Relaxed structures: F-43m SiC(110) on Pnma YScO3(100)

3 cells of SiC(110) on 1 of YScO3(100), with [1-1-2] along [001]; the film is strained by +4.7% and +1.7% in the plane and −0.7% along its normal. The learned potential PET-MAD placed the film on the substrate, for up to three pairs of terminations. DFT then relaxed up to 6 Å on each side of the interface, with the rest of the substrate held and the rest of the film rigid, and the same atoms of each slab alone.

The strained slab of F-43m SiC(110) alone (36 C and 36 Si atoms), relaxed in r2SCAN+rVV10:
72
Lattice="5.4169 0 0 0 7.8883 0 0 0 30.24" pbc="T T F"
C 2.411 1.554 6.774
C 0.605 4.183 6.775
C 4.216 6.813 6.775
Si 0.838 2.402 6.966
Si 4.449 5.032 6.967
Si 2.644 7.661 6.967
C 5.147 1.586 8.213
Si 3.376 2.275 8.185
C 3.341 4.215 8.213
Si 1.57 4.905 8.185
C 1.536 6.845 8.213
Si 5.181 7.534 8.185
C 2.477 1.619 9.771
Si 0.677 2.286 9.78
C 0.671 4.248 9.771
Si 4.288 4.916 9.78
C 4.282 6.878 9.771
Si 2.482 7.545 9.78
C 5.175 1.61 11.297
Si 3.375 2.279 11.295
C 3.369 4.239 11.297
Si 1.569 4.908 11.294
C 1.563 6.869 11.297
Si 5.18 7.538 11.295
C 2.469 1.612 12.828
Si 0.671 2.28 12.828
C 0.664 4.241 12.828
Si 4.282 4.91 12.828
C 4.275 6.871 12.828
Si 2.476 7.539 12.828
C 5.178 1.612 14.356
Si 3.379 2.28 14.356
C 3.372 4.241 14.356
Si 1.573 4.91 14.356
C 1.567 6.871 14.356
Si 5.185 7.539 14.356
C 2.469 1.612 15.884
Si 0.671 2.28 15.884
C 0.664 4.241 15.884
Si 4.282 4.91 15.884
C 4.275 6.871 15.884
Si 2.476 7.539 15.884
C 5.178 1.612 17.411
Si 3.379 2.28 17.412
C 3.372 4.241 17.411
Si 1.573 4.91 17.412
C 1.567 6.871 17.411
Si 5.185 7.539 17.412
C 2.465 1.609 18.938
Si 0.667 2.279 18.938
C 0.659 4.239 18.938
Si 4.278 4.909 18.938
C 4.27 6.868 18.938
Si 2.473 7.538 18.938
Si 3.381 2.283 20.445
Si 1.575 4.912 20.445
Si 5.186 7.542 20.445
C 5.182 1.615 20.466
C 3.376 4.244 20.466
C 1.57 6.874 20.466
C 2.439 1.588 22.022
Si 0.669 2.279 22.04
C 0.633 4.217 22.022
Si 4.28 4.908 22.04
C 4.245 6.847 22.022
Si 2.475 7.538 22.04
Si 3.559 2.416 23.248
Si 1.753 5.045 23.248
Si 5.364 7.675 23.248
C 5.112 1.554 23.445
C 3.307 4.184 23.445
C 1.501 6.813 23.445
